Computed properties of LiAg2TaSe4 (P-42m)

This crystal was modelled from LiAg2NbSe4 (P-42m; itself a constructed crystal) by replacing Nb by Ta.

VASP relaxed the cell in PBEsol, with PBE PAW potentials (Li_sv, Se, Ag, Ta_pv), a 520 eV cutoff, Gaussian smearing of 0.02 eV. A copy was also relaxed with the hybrid HSE06 (VASP), the machine-learned potential PET-OMat-S and r2SCAN (GPAW).

Computing times, on virtual CPUs of a shared AMD EPYC server
Method | k-points | One run
PBEsol (VASP) | 4×4×4 | not given
r2SCAN (GPAW) | 4×4×4 | 4.3 min on 6 CPUs
MS-B86bl (VASP) | 4×4×4 | not given
DD-r2SCANH (VASP) | 2×2×2 | not given
HSE06 (VASP) | 3×3×3 | not given
PET-OMat-S | n/a | under 1 s on 1 CPU
One run is the wall time to compute the 8-atom cell from scratch, at fixed geometry with those k-points, plus any analysis of its bands, orbitals and charges, which differs between methods. One run of DD-r2SCANH (VASP) leaves out the run for its permittivity. Semilocal runs correct the energies, forces and stresses of HSE06 (VASP) for a coarse k-mesh, and a single run's time leaves them out.

The HSE06 k-mesh is coarse, which can put its gap about 0.05 eV off.

Property | PBEsol | HSE06 | PET-OMat-S | r2SCAN
Band gap (eV) | 1.40 | 2.34 | n/a | 1.69
Formation energy (eV/atom) | −0.582 | −0.769 | −0.660 | −0.729
Volume per atom (Å³) | 28.69 | 30.90 | 30.82 | 30.28
Mean static permittivity | 5.3 | n/a | n/a | n/a
Bulk modulus (GPa) | 18 | n/a | 17 | 16
Harmonic-mean electron mass (m_e) | 1.029 | 1.066 | n/a | n/a
Harmonic-mean hole mass (m_e) | 0.69 | 0.70 | n/a | n/a
Long-wavelength refractive index | 2.20 | n/a | n/a | n/a
Shear modulus (GPa) | 8 | n/a | 14 | 8
Highest TO phonon at Γ (cm⁻¹) | 398 | n/a | 357 | 393

In PBEsol the gap is indirect; the valence edge is mainly Se p and Ag d.

At 0 K, PBEsol finds no imaginary vibration at the zone centre.

Tetragonal, P-42m (No. 111), with a = 6.030 Å, c = 6.312 Å
Li 1a (0, 0, 0)
Se 4n (0.228, 0.228, 0.265)
Ta 1c (0, 0, 1/2)
Ag 2f (0, 1/2, 1/2)